Relaxed structures: I4/mmm K2MgH4(001) on P-4m2 HgCdTe2(001) [zincblende (100)]

5 cells of K2MgH4(001) on 4 of HgCdTe2(001), with [120] along [010]; the film is strained by +3.4% and +3.4% in the plane and −1.3% along its normal. The learned potential PET-MAD placed the film on the substrate, for up to three pairs of terminations. DFT then relaxed up to 6 Å on each side of the interface, with the rest of the substrate held and the rest of the film rigid, and the same atoms of each slab alone.

The interface (16 Cd, 60 H, 16 Hg, 30 K, 15 Mg and 32 Te atoms), relaxed in r2SCAN+rVV10:
169
Lattice="0 9.2178 0 -9.2178 0 0 0 0 57.6" pbc="T T F"
Hg 0.001 0.001 7.022
Hg -4.608 4.61 7.022
Te -4.607 1.976 7.129
Te -0.002 2.632 7.14
Te -9.216 6.585 7.129
Te -4.611 7.241 7.14
Cd -6.909 2.296 8.831
Cd -2.306 2.296 8.833
Cd -6.915 6.905 8.833
Cd -2.3 6.905 8.831
Te -6.902 4.601 10.465
Te -2.317 4.601 10.464
Te -6.925 9.21 10.464
Te -2.294 9.21 10.465
Hg -4.609 0 12.112
Hg 0 0 12.112
Hg -4.609 4.609 12.112
Hg 0 4.609 12.112
Te -4.609 2.304 13.758
Te 0 2.304 13.758
Te -4.609 6.913 13.758
Te 0 6.913 13.758
Cd -6.913 2.304 15.39
Cd -2.304 2.304 15.39
Cd -6.913 6.913 15.39
Cd -2.304 6.913 15.39
Te -6.913 0 17.021
Te -2.304 0 17.021
Te -6.913 4.609 17.021
Te -2.304 4.609 17.021
Hg -4.609 0 18.667
Hg 0 0 18.667
Hg -4.609 4.609 18.667
Hg 0 4.609 18.667
Te -4.609 2.304 20.313
Te 0 2.304 20.313
Te -4.609 6.913 20.313
Te 0 6.913 20.313
Cd -6.913 2.304 21.945
Cd -2.304 2.304 21.945
Cd -6.913 6.913 21.945
Cd -2.304 6.913 21.945
Te -6.913 0 23.577
Te -2.304 0 23.577
Te -6.913 4.609 23.577
Te -2.304 4.609 23.577
Hg -4.609 0 25.223
Hg 0 0 25.223
Hg -4.609 4.609 25.223
Hg 0 4.609 25.223
Te -4.599 2.292 26.825
Te -4.586 6.928 26.821
Te -0.029 2.317 26.884
Te -0.05 6.899 26.885
Cd -6.88 6.969 28.418
Cd -6.874 2.218 28.453
Cd -2.357 2.251 28.524
Cd -2.367 7.012 28.554
Te -6.449 4.62 30.072
Te -7.355 9.196 30.084
Hg -9.098 4.6 30.154
Te -2.54 4.609 30.183
Te -2.31 0.026 30.261
Hg -4.88 0.02 31.313
H -5.11 0.044 33.097
K -8.4 0.985 33.378
K -4.466 2.984 33.392
K -6.457 6.371 33.406
H -7.393 3.697 33.526
H -9.14 7.333 33.537
H -1.797 1.925 33.557
K -0.913 4.645 33.579
H -3.645 5.631 33.569
K -2.512 8.241 33.582
H -6.342 1.805 35.341
H -7.22 8.357 35.337
H -3.661 0.928 35.43
Mg -7.325 3.701 35.429
H -5.483 4.641 35.449
H -4.564 7.482 35.426
H -0.836 0.024 35.468
Mg -1.794 1.888 35.459
H -9.167 2.792 35.503
H -2.728 3.736 35.499
H -8.217 5.559 35.5
Mg -3.644 5.584 35.47
H -1.77 6.484 35.526
Mg -9.113 7.389 35.453
Mg -5.442 0.042 35.569
K -8.243 0.958 37.329
K -4.554 2.82 37.34
K -6.39 6.465 37.343
H -1.819 1.857 37.432
H -7.28 3.657 37.41
K -0.856 4.638 37.354
H -3.673 5.608 37.438
H -9.075 7.438 37.425
K -2.669 8.332 37.36
H -5.486 0.049 37.485
H -8.236 0.96 40.1
H -4.549 2.804 40.1
H -0.862 4.647 40.1
H -6.392 6.491 40.1
H -2.705 8.334 40.1
K -5.471 0.036 40.165
K -1.784 1.88 40.165
K -7.315 3.723 40.165
K -3.628 5.567 40.165
K -9.158 7.41 40.165
H -0.86 0.033 42.073
Mg -8.236 0.957 42.072
H -3.628 0.957 42.073
H -6.39 1.877 42.073
H -9.158 2.801 42.073
Mg -4.549 2.8 42.072
H -2.703 3.72 42.073
H -5.471 4.644 42.073
Mg -0.862 4.644 42.072
H -8.234 5.564 42.073
Mg -6.392 6.487 42.072
H -1.784 6.488 42.073
H -4.547 7.407 42.073
H -7.315 8.332 42.073
Mg -2.705 8.331 42.072
K -5.471 0.036 43.98
H -8.235 0.961 44.046
K -1.784 1.879 43.98
H -4.548 2.804 44.046
K -7.315 3.723 43.98
H -0.861 4.648 44.046
K -3.628 5.566 43.98
H -6.392 6.491 44.046
K -9.158 7.41 43.98
H -2.704 8.335 44.046
H -5.47 0.037 46.706
H -1.783 1.881 46.706
H -7.314 3.725 46.706
H -3.627 5.568 46.706
H -9.157 7.412 46.706
K -8.241 0.955 46.789
K -4.554 2.798 46.789
K -0.867 4.642 46.789
K -6.398 6.485 46.789
K -2.711 8.329 46.789
Mg -5.472 0.033 48.673
H -0.861 0.036 48.659
H -3.63 0.955 48.657
H -6.391 1.88 48.659
Mg -1.785 1.877 48.673
H -9.161 2.798 48.657
Mg -7.316 3.72 48.673
H -2.704 3.723 48.659
H -5.473 4.642 48.657
H -8.235 5.567 48.659
Mg -3.629 5.564 48.673
H -1.786 6.486 48.657
Mg -9.159 7.407 48.673
H -4.548 7.41 48.659
H -7.317 8.329 48.657
H -5.474 0.032 50.632
K -8.238 0.952 50.563
H -1.787 1.875 50.632
K -4.551 2.795 50.563
H -7.318 3.719 50.632
K -0.864 4.639 50.563
H -3.631 5.562 50.632
K -6.394 6.482 50.563
H -9.162 7.406 50.632
K -2.707 8.326 50.563

The strained slab of I4/mmm K2MgH4(001) alone (60 H, 30 K and 15 Mg atoms), relaxed in r2SCAN+rVV10:
105
Lattice="0 9.2178 0 -9.2178 0 0 0 0 30.24" pbc="T T F"
H -5.492 0.041 6.569
K -8.251 0.964 6.638
H -1.804 1.882 6.565
K -4.567 2.805 6.639
H -7.332 3.726 6.57
K -0.878 4.65 6.643
H -3.648 5.572 6.569
K -6.412 6.492 6.64
H -9.179 7.415 6.567
K -2.723 8.336 6.638
Mg -5.487 0.042 8.524
H -0.881 0.045 8.541
H -3.647 0.963 8.541
H -6.411 1.889 8.54
Mg -1.801 1.884 8.523
H -9.176 2.808 8.54
Mg -7.33 3.728 8.523
H -2.726 3.732 8.54
H -5.489 4.649 8.541
H -8.252 5.574 8.538
Mg -3.643 5.572 8.523
H -1.803 6.492 8.542
Mg -9.171 7.417 8.523
H -4.568 7.419 8.54
H -7.331 8.338 8.541
K -8.255 0.966 10.405
K -4.566 2.811 10.405
K -0.882 4.653 10.405
K -6.412 6.496 10.405
K -2.725 8.338 10.404
H -5.488 0.046 10.492
H -1.8 1.889 10.49
H -7.332 3.733 10.491
H -3.644 5.575 10.491
H -9.173 7.42 10.49
H -8.251 0.967 13.144
H -4.564 2.811 13.144
H -0.877 4.654 13.144
H -6.407 6.498 13.144
H -2.72 8.342 13.144
K -5.486 0.043 13.209
K -1.799 1.887 13.209
K -7.33 3.731 13.209
K -3.643 5.574 13.209
K -9.173 7.418 13.209
H -0.875 0.041 15.116
Mg -8.251 0.964 15.116
H -3.643 0.965 15.117
H -6.405 1.884 15.116
H -9.173 2.808 15.117
Mg -4.564 2.808 15.116
H -2.718 3.728 15.116
H -5.486 4.652 15.117
Mg -0.877 4.651 15.116
H -8.249 5.571 15.116
Mg -6.407 6.495 15.116
H -1.799 6.495 15.117
H -4.562 7.415 15.116
H -7.33 8.339 15.117
Mg -2.72 8.338 15.116
K -5.486 0.043 17.024
K -1.799 1.887 17.024
K -7.33 3.73 17.024
K -3.643 5.574 17.024
K -9.173 7.417 17.024
H -8.25 0.968 17.089
H -4.563 2.811 17.089
H -0.876 4.655 17.089
H -6.407 6.498 17.089
H -2.72 8.342 17.089
H -5.485 0.045 19.749
H -1.798 1.888 19.749
H -7.329 3.732 19.749
H -3.642 5.575 19.749
H -9.172 7.419 19.749
K -8.256 0.962 19.833
K -4.569 2.805 19.833
K -0.882 4.649 19.833
K -6.413 6.492 19.833
K -2.726 8.336 19.833
Mg -5.487 0.04 21.717
H -0.876 0.044 21.703
H -3.645 0.962 21.701
H -6.406 1.887 21.703
Mg -1.8 1.884 21.717
H -9.176 2.806 21.701
Mg -7.331 3.727 21.717
H -2.719 3.731 21.703
H -5.488 4.649 21.701
H -8.25 5.574 21.703
Mg -3.644 5.571 21.717
H -1.801 6.493 21.701
Mg -9.174 7.414 21.717
H -4.563 7.418 21.703
H -7.332 8.336 21.701
K -8.253 0.959 23.606
K -4.566 2.803 23.606
K -0.879 4.646 23.606
K -6.41 6.49 23.606
K -2.722 8.333 23.606
H -5.489 0.039 23.675
H -1.802 1.883 23.675
H -7.333 3.726 23.675
H -3.646 5.57 23.675
H -9.177 7.413 23.675
